Relaxed structures: Pm-3n Cr3Si(110) on Fm-3m Cu(100)

2 cells of Cr3Si(110) on 9 of Cu(100), with [1-1-1] along [011]; the film is strained by +3.8% and −2.1% in the plane and −0.1% along its normal. The learned potential PET-MAD placed the film on the substrate, for up to three pairs of terminations. DFT then relaxed up to 6 Å on each side of the interface, with the rest of the substrate held and the rest of the film rigid, and the same atoms of each slab alone.

The interface (48 Cr, 63 Cu and 16 Si atoms), relaxed in r2SCAN+rVV10:
127
Lattice="-7.5718 0 0 -2.5239 -7.5718 0 0 0 38.4" pbc="T T F"
Cu -7.572 -5.049 7.335
Cu -5.048 -5.049 7.335
Cu -2.524 -5.049 7.335
Cu -7.572 -2.525 7.335
Cu -5.048 -2.525 7.335
Cu -2.524 -2.525 7.335
Cu -5.048 -0.001 7.335
Cu -2.524 -0.001 7.335
Cu 0 -0.001 7.335
Cu -8.834 -6.311 9.053
Cu -6.311 -6.311 9.053
Cu -3.787 -6.311 9.053
Cu -6.311 -3.787 9.053
Cu -3.787 -3.787 9.053
Cu -1.263 -3.787 9.053
Cu -6.311 -1.263 9.053
Cu -3.787 -1.263 9.053
Cu -1.263 -1.263 9.053
Cu -7.571 -7.571 10.831
Cu -5.047 -7.571 10.831
Cu -2.523 -7.571 10.831
Cu -7.571 -5.047 10.831
Cu -5.047 -5.047 10.831
Cu -2.523 -5.047 10.831
Cu -7.571 -2.523 10.831
Cu -5.047 -2.523 10.831
Cu -2.523 -2.523 10.831
Cu -8.834 -6.31 12.585
Cu -6.31 -6.31 12.585
Cu -3.786 -6.31 12.585
Cu -6.31 -3.786 12.585
Cu -3.786 -3.786 12.585
Cu -1.262 -3.786 12.585
Cu -6.31 -1.262 12.585
Cu -3.786 -1.262 12.585
Cu -1.262 -1.262 12.585
Cu -7.546 -7.55 14.334
Cu -2.549 -5.07 14.331
Cu -5.043 -7.546 14.37
Cu -5.053 -5.074 14.368
Cu -7.519 -5.037 14.377
Cu -5.066 -2.539 14.381
Cu -2.508 -2.506 14.382
Cu -0.051 -0.013 14.377
Cu -7.573 -2.524 14.458
Cu -8.829 -6.311 16.021
Cu -8.864 -3.901 16.084
Cu -3.798 -3.837 16.078
Cu -6.286 -1.151 16.088
Cu -3.778 -1.208 16.082
Cu -6.24 -6.298 16.273
Cu -3.843 -6.317 16.256
Cu -6.197 -3.892 16.266
Cu -1.379 -1.153 16.272
Cu -7.577 -2.53 17.493
Cu -7.69 -7.126 17.929
Cu -2.403 -5.522 17.935
Cu -2.611 -3.008 17.905
Cu -4.964 -2.07 17.898
Cu -4.608 -4.469 18.372
Cu -2.97 -0.611 18.382
Cu -7.926 -4.607 18.452
Cu -7.207 -0.468 18.468
Cr -3.846 -6.653 19.518
Cr -6.251 -5.996 19.519
Cr -6.353 -2.938 19.577
Cr -1.219 -2.136 19.579
Cr -8.834 -6.321 20.26
Cr -2.527 -4.413 20.278
Cr -3.788 -2.537 20.256
Cr -5.044 -0.663 20.278
Cr -5.067 -4.905 20.929
Cr -2.505 -0.171 20.931
Cr -7.557 -3.958 20.961
Cr -7.587 -1.118 20.964
Si -6.932 -6.332 21.819
Si -3.164 -6.314 21.818
Si -5.678 -2.532 21.842
Si -1.895 -2.544 21.842
Cr -8.83 -4.907 22.599
Cr -3.795 -3.963 22.596
Cr -3.778 -1.113 22.596
Cr -6.314 -0.167 22.6
Cr -5.048 -6.323 23.39
Cr -6.311 -4.433 23.371
Cr -7.572 -2.538 23.396
Cr -1.262 -0.642 23.372
Cr -7.585 -6.806 24.162
Cr -2.512 -5.841 24.162
Cr -2.538 -3.024 24.167
Cr -5.035 -2.052 24.167
Si -8.203 -4.43 24.967
Si -4.417 -4.431 24.968
Si -6.941 -0.645 24.968
Si -3.155 -0.645 24.967
Cr -3.788 -6.792 25.752
Cr -6.309 -5.855 25.754
Cr -6.312 -3.006 25.752
Cr -1.262 -2.069 25.754
Cr -8.834 -6.324 26.519
Cr -2.525 -4.431 26.539
Cr -3.786 -2.539 26.519
Cr -5.049 -0.645 26.539
Cr -5.056 -4.904 27.326
Cr -7.567 -3.96 27.326
Cr -7.58 -1.118 27.326
Cr -2.519 -0.174 27.326
Si -6.943 -6.322 28.103
Si -3.154 -6.324 28.102
Si -5.678 -2.538 28.102
Si -1.895 -2.536 28.103
Cr -8.886 -4.932 28.895
Cr -3.737 -3.926 28.899
Cr -3.838 -1.146 28.895
Cr -6.261 -0.141 28.899
Cr -6.308 -4.432 29.629
Cr -1.26 -0.646 29.629
Cr -5.048 -6.323 29.668
Cr -7.572 -2.538 29.668
Cr -7.533 -6.76 30.483
Cr -2.565 -5.89 30.485
Cr -2.485 -2.974 30.483
Cr -5.089 -2.104 30.485
Si -8.209 -4.453 31.151
Si -4.409 -4.413 31.156
Si -3.161 -0.667 31.151
Si -6.933 -0.627 31.156

The strained slab of Pm-3n Cr3Si(110) alone (48 Cr and 16 Si atoms), relaxed in r2SCAN+rVV10:
64
Lattice="-7.5718 0 0 -2.5239 -7.5718 0 0 0 25.6" pbc="T T F"
Cr -3.727 -6.709 6.966
Cr -6.387 -5.945 6.972
Cr -6.257 -2.934 6.962
Cr -1.324 -2.162 6.965
Cr -8.862 -6.258 7.777
Cr -2.483 -4.478 7.772
Cr -3.815 -2.477 7.77
Cr -5.011 -0.696 7.772
Cr -5.093 -4.941 8.28
Cr -7.524 -3.926 8.271
Cr -7.612 -1.148 8.287
Cr -2.473 -0.137 8.263
Si -6.93 -6.329 9.268
Si -3.172 -6.328 9.282
Si -5.692 -2.544 9.28
Si -1.884 -2.54 9.264
Cr -8.808 -4.884 10.026
Cr -3.809 -3.981 10.004
Cr -3.761 -1.095 10.025
Cr -6.334 -0.193 10.003
Cr -5.051 -6.324 10.819
Cr -6.312 -4.435 10.798
Cr -7.575 -2.538 10.815
Cr -1.263 -0.649 10.798
Cr -7.592 -6.815 11.581
Cr -2.503 -5.834 11.589
Cr -2.543 -3.03 11.581
Cr -5.028 -2.046 11.59
Si -8.203 -4.431 12.391
Si -4.416 -4.431 12.393
Si -6.94 -0.645 12.393
Si -3.155 -0.645 12.391
Cr -3.788 -6.792 13.177
Cr -6.309 -5.855 13.178
Cr -6.312 -3.007 13.177
Cr -1.261 -2.069 13.178
Cr -8.834 -6.325 13.944
Cr -3.786 -2.539 13.944
Cr -2.524 -4.431 13.964
Cr -5.048 -0.645 13.964
Cr -5.056 -4.904 14.75
Cr -7.566 -3.961 14.751
Cr -7.579 -1.118 14.75
Cr -2.518 -0.175 14.751
Si -6.942 -6.322 15.527
Si -3.154 -6.324 15.526
Si -5.678 -2.538 15.526
Si -1.894 -2.536 15.527
Cr -8.885 -4.932 16.32
Cr -3.736 -3.927 16.324
Cr -3.837 -1.146 16.32
Cr -6.26 -0.141 16.324
Cr -5.048 -6.324 17.092
Cr -6.308 -4.432 17.053
Cr -7.572 -2.538 17.092
Cr -1.26 -0.646 17.053
Cr -7.533 -6.76 17.907
Cr -2.565 -5.89 17.91
Cr -2.485 -2.974 17.907
Cr -5.089 -2.104 17.91
Si -8.209 -4.453 18.576
Si -4.409 -4.413 18.58
Si -3.161 -0.667 18.576
Si -6.932 -0.627 18.58

The interface (48 Cr, 63 Cu and 16 Si atoms), relaxed in r2SCAN+rVV10:
127
Lattice="-7.5718 0 0 -2.5239 -7.5718 0 0 0 38.4" pbc="T T F"
Cu -7.572 -5.049 7.083
Cu -5.048 -5.049 7.083
Cu -2.524 -5.049 7.083
Cu -7.572 -2.525 7.083
Cu -5.048 -2.525 7.083
Cu -2.524 -2.525 7.083
Cu -5.048 -0.001 7.083
Cu -2.524 -0.001 7.083
Cu 0 -0.001 7.083
Cu -8.834 -6.311 8.801
Cu -6.311 -6.311 8.801
Cu -3.787 -6.311 8.801
Cu -6.311 -3.787 8.801
Cu -3.787 -3.787 8.801
Cu -1.263 -3.787 8.801
Cu -6.311 -1.263 8.801
Cu -3.787 -1.263 8.801
Cu -1.263 -1.263 8.801
Cu -7.571 -7.571 10.579
Cu -5.047 -7.571 10.579
Cu -2.523 -7.571 10.579
Cu -7.571 -5.047 10.579
Cu -5.047 -5.047 10.579
Cu -2.523 -5.047 10.579
Cu -7.571 -2.523 10.579
Cu -5.047 -2.523 10.579
Cu -2.523 -2.523 10.579
Cu -8.834 -6.31 12.333
Cu -6.31 -6.31 12.333
Cu -3.786 -6.31 12.333
Cu -6.31 -3.786 12.333
Cu -3.786 -3.786 12.333
Cu -1.262 -3.786 12.333
Cu -6.31 -1.262 12.333
Cu -3.786 -1.262 12.333
Cu -1.262 -1.262 12.333
Cu -7.589 -5.032 14.081
Cu -5.025 -5.036 14.064
Cu -2.525 -5.043 14.075
Cu -5.035 -2.473 14.118
Cu -2.47 -0.058 14.145
Cu -7.544 -0.019 14.147
Cu -5.057 -0.047 14.111
Cu -7.637 -2.469 14.159
Cu -2.56 -2.51 14.178
Cu -6.285 -6.335 15.676
Cu -6.305 -3.713 15.719
Cu -3.676 -6.252 15.827
Cu -8.762 -6.311 15.875
Cu -1.377 -3.867 15.856
Cu -3.89 -3.811 15.928
Cu -3.773 -1.256 16.074
Cu -6.349 -1.235 16.062
Cu -1.285 -1.234 16.12
Cu -7.673 -2.867 17.542
Cu -5.012 -7.038 17.561
Cu -6.571 -5.049 17.59
Cu -7.643 -7.4 17.785
Cu -2.67 -3.431 17.95
Cu -5.057 -2.494 17.851
Cu -2.456 -6.151 17.982
Cu -4.471 -4.863 18.731
Cu -7.02 -0.962 18.731
Si -8.369 -4.786 18.931
Si -3.276 -1.151 18.872
Cr -3.888 -7.214 19.738
Cr -6.431 -6.339 19.699
Cr -6.402 -3.4 19.704
Cr -1.346 -2.459 19.727
Cr -8.943 -6.714 20.448
Cr -3.922 -2.949 20.437
Cr -2.641 -4.854 20.501
Cr -5.156 -1.067 20.482
Cr -5.174 -5.347 21.146
Cr -7.647 -4.337 21.21
Cr -7.687 -1.535 21.16
Cr -2.608 -0.569 21.209
Si -7.059 -6.728 22.021
Si -3.263 -6.74 22.035
Si -5.789 -2.959 22.029
Si -2.016 -2.95 22.016
Cr -8.95 -5.309 22.815
Cr -3.905 -4.375 22.798
Cr -3.905 -1.532 22.811
Cr -6.418 -0.582 22.802
Cr -5.166 -6.742 23.587
Cr -6.421 -4.848 23.586
Cr -7.69 -2.952 23.588
Cr -1.375 -1.065 23.582
Cr -7.703 -7.223 24.365
Cr -2.63 -6.257 24.371
Cr -2.656 -3.438 24.363
Cr -5.154 -2.472 24.369
Si -8.317 -4.845 25.173
Si -4.53 -4.846 25.174
Si -7.054 -1.06 25.174
Si -3.269 -1.059 25.173
Cr -3.902 -7.207 25.958
Cr -6.423 -6.27 25.96
Cr -6.426 -3.421 25.958
Cr -1.375 -2.484 25.96
Cr -8.95 -6.737 26.728
Cr -3.903 -2.951 26.728
Cr -2.634 -4.852 26.754
Cr -5.158 -1.066 26.754
Cr -5.181 -5.327 27.506
Cr -7.705 -1.541 27.506
Cr -7.692 -4.382 27.551
Cr -2.644 -0.596 27.551
Si -7.071 -6.745 28.279
Si -3.258 -6.731 28.278
Si -2.023 -2.959 28.279
Si -5.782 -2.945 28.278
Cr -3.852 -4.341 29.135
Cr -6.376 -0.555 29.135
Cr -8.976 -5.339 29.261
Cr -3.928 -1.553 29.261
Cr -5.17 -6.69 29.809
Cr -6.426 -4.871 29.793
Cr -7.694 -2.904 29.809
Cr -1.378 -1.085 29.793
Cr -7.529 -7.445 30.558
Cr -2.822 -6.478 30.648
Cr -2.481 -3.659 30.558
Cr -5.346 -2.692 30.648
Si -4.53 -4.898 31.416
Si -7.054 -1.112 31.416

The strained slab of Pm-3n Cr3Si(110) alone (48 Cr and 16 Si atoms), relaxed in r2SCAN+rVV10:
64
Lattice="-7.5718 0 0 -2.5239 -7.5718 0 0 0 25.6" pbc="T T F"
Si -8.278 -4.815 6.551
Si -3.231 -1.029 6.551
Cr -6.557 -6.394 7.298
Cr -1.509 -2.608 7.298
Cr -3.799 -7.264 7.355
Cr -6.323 -3.477 7.355
Cr -8.939 -6.627 8.132
Cr -2.603 -4.84 8.149
Cr -3.892 -2.841 8.132
Cr -5.127 -1.054 8.149
Cr -5.177 -5.298 8.656
Cr -7.701 -1.512 8.656
Cr -7.602 -4.292 8.829
Cr -2.554 -0.506 8.829
Si -7.028 -6.698 9.663
Si -3.26 -6.699 9.663
Si -5.783 -2.913 9.663
Si -1.981 -2.912 9.663
Cr -3.899 -4.356 10.409
Cr -6.423 -0.57 10.409
Cr -8.924 -5.276 10.457
Cr -3.877 -1.49 10.457
Cr -5.147 -6.701 11.22
Cr -6.405 -4.818 11.21
Cr -7.671 -2.915 11.22
Cr -1.357 -1.032 11.21
Cr -7.698 -7.203 11.991
Cr -2.611 -6.229 11.999
Cr -2.651 -3.417 11.991
Cr -5.135 -2.443 11.999
Si -8.303 -4.817 12.798
Si -4.517 -4.817 12.799
Si -7.041 -1.031 12.799
Si -3.256 -1.031 12.798
Cr -3.888 -7.179 13.583
Cr -6.41 -6.241 13.585
Cr -6.412 -3.393 13.583
Cr -1.362 -2.455 13.585
Cr -8.937 -6.709 14.353
Cr -2.62 -4.824 14.379
Cr -3.889 -2.923 14.353
Cr -5.144 -1.038 14.379
Cr -5.167 -5.298 15.131
Cr -7.691 -1.512 15.131
Cr -7.679 -4.354 15.176
Cr -2.631 -0.568 15.176
Si -7.058 -6.716 15.905
Si -3.244 -6.702 15.903
Si -5.768 -2.916 15.903
Si -2.01 -2.93 15.905
Cr -3.838 -4.312 16.76
Cr -6.362 -0.526 16.76
Cr -8.962 -5.311 16.886
Cr -3.914 -1.525 16.886
Cr -5.157 -6.662 17.434
Cr -6.413 -4.842 17.418
Cr -7.681 -2.876 17.434
Cr -1.365 -1.056 17.418
Cr -7.515 -7.417 18.183
Cr -2.467 -3.631 18.183
Cr -2.809 -6.45 18.273
Cr -5.332 -2.664 18.273
Si -4.517 -4.87 19.041
Si -7.041 -1.084 19.041

The interface (48 Cr, 63 Cu and 16 Si atoms), relaxed in r2SCAN+rVV10:
127
Lattice="-7.5718 0 0 -2.5239 -7.5718 0 0 0 38.4" pbc="T T F"
Cu -7.572 -5.049 7.336
Cu -5.048 -5.049 7.336
Cu -2.524 -5.049 7.336
Cu -7.572 -2.525 7.336
Cu -5.048 -2.525 7.336
Cu -2.524 -2.525 7.336
Cu -5.048 -0.001 7.336
Cu -2.524 -0.001 7.336
Cu 0 -0.001 7.336
Cu -8.834 -6.311 9.054
Cu -6.311 -6.311 9.054
Cu -3.787 -6.311 9.054
Cu -6.311 -3.787 9.054
Cu -3.787 -3.787 9.054
Cu -1.263 -3.787 9.054
Cu -6.311 -1.263 9.054
Cu -3.787 -1.263 9.054
Cu -1.263 -1.263 9.054
Cu -7.571 -7.571 10.832
Cu -5.047 -7.571 10.832
Cu -2.523 -7.571 10.832
Cu -7.571 -5.047 10.832
Cu -5.047 -5.047 10.832
Cu -2.523 -5.047 10.832
Cu -7.571 -2.523 10.832
Cu -5.047 -2.523 10.832
Cu -2.523 -2.523 10.832
Cu -8.834 -6.31 12.585
Cu -6.31 -6.31 12.585
Cu -3.786 -6.31 12.585
Cu -6.31 -3.786 12.585
Cu -3.786 -3.786 12.585
Cu -1.262 -3.786 12.585
Cu -6.31 -1.262 12.585
Cu -3.786 -1.262 12.585
Cu -1.262 -1.262 12.585
Cu -10.08 -7.552 14.352
Cu -7.579 -7.558 14.368
Cu -5.046 -7.544 14.363
Cu -2.529 -5.063 14.363
Cu -7.572 -5.049 14.384
Cu -5.043 -5.035 14.363
Cu -2.526 -2.553 14.364
Cu -7.565 -2.538 14.368
Cu -5.063 -2.543 14.352
Cu -3.81 -1.305 16.043
Cu -1.239 -1.22 16.038
Cu -6.29 -6.255 16.13
Cu -1.282 -3.846 16.128
Cu -6.309 -1.26 16.132
Cu -8.854 -6.319 16.224
Cu -3.742 -6.287 16.19
Cu -6.29 -3.776 16.218
Cu -3.828 -3.815 16.187
Cu -2.517 -2.455 17.753
Cu -7.671 -2.423 17.755
Cu -4.949 -0.096 17.762
Cu -2.526 -0.085 17.763
Cu -5.034 -5.091 18.061
Cu -7.572 -5.037 18.05
Cu -2.548 -5.011 18.083
Cu -10.069 -7.567 18.248
Cu -5.069 -2.531 18.236
Si -8.23 -6.818 19.647
Si -4.355 -6.826 19.673
Si -6.912 -3.237 19.651
Si -3.217 -3.234 19.679
Cr -1.227 -1.646 20.193
Cr -3.824 -0.843 20.195
Cr -6.26 -5.466 20.33
Cr -8.879 -4.587 20.33
Cr -6.309 -1.242 21.079
Cr -2.505 -6.925 21.153
Cr -3.786 -5.03 21.178
Cr -5.067 -3.132 21.157
Cr -5.101 -7.437 21.847
Cr -2.47 -2.621 21.85
Cr -7.518 -6.435 21.884
Cr -7.625 -3.623 21.887
Si -4.415 -1.248 22.643
Si -0.632 -1.237 22.642
Si -5.685 -5.026 22.687
Si -1.886 -5.032 22.686
Cr -8.841 -7.405 23.467
Cr -3.787 -6.452 23.467
Cr -3.784 -3.606 23.468
Cr -6.301 -2.652 23.469
Cr -6.309 -6.929 24.235
Cr -7.572 -5.029 24.247
Cr -1.262 -3.129 24.235
Cr -2.523 -1.243 24.233
Cr -2.523 -5.497 25.035
Cr -5.047 -4.562 25.034
Cr -5.047 -1.711 25.035
Cr -7.571 -0.776 25.034
Si -8.202 -6.921 25.819
Si -4.415 -6.921 25.82
Si -6.939 -3.135 25.82
Si -3.154 -3.135 25.819
Cr -6.326 -5.512 26.594
Cr -8.819 -4.546 26.596
Cr -1.278 -1.726 26.594
Cr -3.771 -0.76 26.596
Cr -2.524 -6.924 27.399
Cr -3.787 -5.029 27.374
Cr -5.048 -3.138 27.399
Cr -6.311 -1.243 27.374
Cr -5.054 -7.391 28.168
Cr -7.566 -6.456 28.169
Cr -7.578 -3.605 28.168
Cr -2.518 -2.67 28.169
Si -5.668 -5.014 28.896
Si -1.904 -5.047 28.898
Si -4.428 -1.261 28.898
Si -0.621 -1.228 28.896
Cr -8.877 -7.445 29.907
Cr -3.744 -6.4 29.909
Cr -3.829 -3.659 29.907
Cr -6.268 -2.614 29.909
Cr -6.308 -6.928 30.378
Cr -7.569 -5.034 30.393
Cr -1.26 -3.143 30.378
Cr -2.521 -1.248 30.393
Cr -2.418 -5.494 31.18
Cr -5.147 -4.567 31.178
Cr -4.942 -1.709 31.18
Cr -7.671 -0.781 31.178

The strained slab of Pm-3n Cr3Si(110) alone (48 Cr and 16 Si atoms), relaxed in r2SCAN+rVV10:
64
Lattice="-7.5718 0 0 -2.5239 -7.5718 0 0 0 25.6" pbc="T T F"
Si -4.427 -6.964 7.043
Si -8.191 -6.885 7.043
Si -6.951 -3.178 7.043
Si -3.143 -3.099 7.043
Cr -6.275 -5.478 7.659
Cr -8.867 -4.585 7.659
Cr -1.227 -1.692 7.658
Cr -3.819 -0.799 7.659
Cr -2.523 -6.924 8.528
Cr -3.785 -5.031 8.476
Cr -5.047 -3.138 8.528
Cr -6.309 -1.246 8.476
Cr -5.112 -7.447 9.274
Cr -7.506 -6.402 9.274
Cr -7.636 -3.661 9.274
Cr -2.458 -2.616 9.274
Si -5.667 -5.028 10.061
Si -1.903 -5.035 10.061
Si -4.427 -1.249 10.061
Si -0.62 -1.242 10.061
Cr -8.841 -7.402 10.865
Cr -3.777 -6.447 10.865
Cr -3.793 -3.616 10.865
Cr -6.301 -2.661 10.865
Cr -6.309 -6.924 11.633
Cr -7.571 -5.031 11.638
Cr -1.261 -3.139 11.633
Cr -2.524 -1.245 11.638
Cr -2.524 -5.499 12.43
Cr -5.047 -4.564 12.428
Cr -5.047 -1.713 12.43
Cr -7.571 -0.778 12.428
Si -8.202 -6.924 13.213
Si -4.416 -6.924 13.215
Si -6.939 -3.138 13.215
Si -3.154 -3.138 13.213
Cr -6.326 -5.514 13.989
Cr -8.819 -4.549 13.991
Cr -1.278 -1.728 13.989
Cr -3.771 -0.763 13.991
Cr -2.524 -6.926 14.794
Cr -3.787 -5.031 14.769
Cr -5.048 -3.14 14.794
Cr -6.311 -1.245 14.769
Cr -5.054 -7.394 15.563
Cr -7.566 -6.459 15.564
Cr -7.578 -3.608 15.563
Cr -2.518 -2.673 15.564
Si -5.668 -5.017 16.291
Si -1.904 -5.05 16.294
Si -4.428 -1.264 16.294
Si -0.621 -1.231 16.291
Cr -8.877 -7.448 17.302
Cr -3.744 -6.402 17.304
Cr -3.829 -3.662 17.302
Cr -6.268 -2.616 17.304
Cr -6.308 -6.931 17.773
Cr -7.569 -5.037 17.788
Cr -1.26 -3.145 17.773
Cr -2.521 -1.251 17.788
Cr -2.418 -5.497 18.575
Cr -5.147 -4.57 18.573
Cr -4.942 -1.711 18.575
Cr -7.671 -0.784 18.573
